Relaxed structures from a DFT study of the aqueous oxidation of the Si-Ge bond of SiH(SiH3)2-GeH3 (a cluster model of SiGe) by peracetic acid; 3 further explicit waters, one-step oxidation

They can include metastable forms and fragments. Learned potentials proposed many of the starting structures.

The reactants' complex (2 C, 1 Ge, 20 H, 6 O and 3 Si atoms, singlet), relaxed in B3LYP-D4 in a continuum of water:
32
pbc="F F F"
Si 0.85 1.868 1.759
Si 1.51 0.146 0.312
Si 3.055 0.967 -1.249
Ge 2.502 -1.637 1.561
O -2.801 -0.717 -1.553
O -1.948 0.222 -2.213
C -1.727 1.337 -1.484
C -0.916 2.324 -2.266
O -2.154 1.502 -0.359
O -2.624 -0.297 1.747
O -1.209 -2.738 -1.14
O -1.305 -2.678 1.553
H -0.24 1.418 2.665
H 2.011 2.277 2.595
H 0.379 3.059 1.006
H 0.324 -0.375 -0.416
H 2.483 2.097 -2.028
H 3.462 -0.1 -2.203
H 4.272 1.453 -0.546
H 1.525 -2.17 2.632
H 3.771 -1.141 2.283
H 2.891 -2.811 0.639
H -2.174 -1.508 -1.423
H -0.162 2.766 -1.6
H -0.437 1.864 -3.139
H -1.592 3.126 -2.603
H -2.287 0.248 2.475
H -2.492 0.254 0.945
H -1.594 -3.573 -1.447
H -1.193 -2.798 -0.146
H -0.437 -2.587 1.975
H -1.744 -1.797 1.667

The products' complex (2 C, 1 Ge, 20 H, 6 O and 3 Si atoms, singlet), relaxed in B3LYP-D4 in a continuum of water:
32
pbc="F F F"
Si 2.479 1.762 -0.697
Si 1.102 1.875 1.213
Si -0.709 3.329 0.844
Ge 1.333 -1.079 2.383
O 0.511 0.386 1.65
O -1.627 0.148 -1.703
C -0.498 -0.342 -2.17
C -0.235 -0.001 -3.608
O 0.267 -1.026 -1.487
O -0.269 -3.383 -0.122
O -2.04 -0.169 0.814
O -2.509 -2.818 1.328
H 1.682 1.75 -1.95
H 3.336 0.546 -0.669
H 3.364 2.959 -0.727
H 1.93 2.418 2.33
H -1.49 2.918 -0.35
H -0.177 4.699 0.608
H -1.621 3.369 2.019
H 2.099 -1.769 1.247
H 0.172 -1.914 2.928
H 2.264 -0.534 3.476
H -1.147 -0.003 1.195
H 0.764 -0.338 -3.908
H -0.996 -0.496 -4.234
H -0.336 1.083 -3.762
H -0.087 -2.515 -0.548
H 0.508 -3.55 0.433
H -2.253 -1.107 1.05
H -1.769 -0.05 -0.704
H -1.686 -3.111 0.86
H -2.362 -3.038 2.261

A reactant or product on its own (1 Ge, 10 H, 1 O and 3 Si atoms, singlet), relaxed in B3LYP-D4 in a continuum of water:
15
pbc="F F F"
Si -1.119 1.856 -0.758
Si -0.161 0.491 0.907
Si 2.17 0.387 0.575
O -0.842 -1.014 0.922
Ge -0.915 -2.373 -0.289
H -0.814 1.326 -2.115
H -2.599 1.936 -0.616
H -0.562 3.234 -0.664
H -0.425 1.108 2.237
H 2.827 -0.499 1.575
H 2.489 -0.133 -0.782
H 2.755 1.75 0.698
H -1.668 -3.487 0.446
H -1.674 -1.836 -1.512
H 0.538 -2.747 -0.623
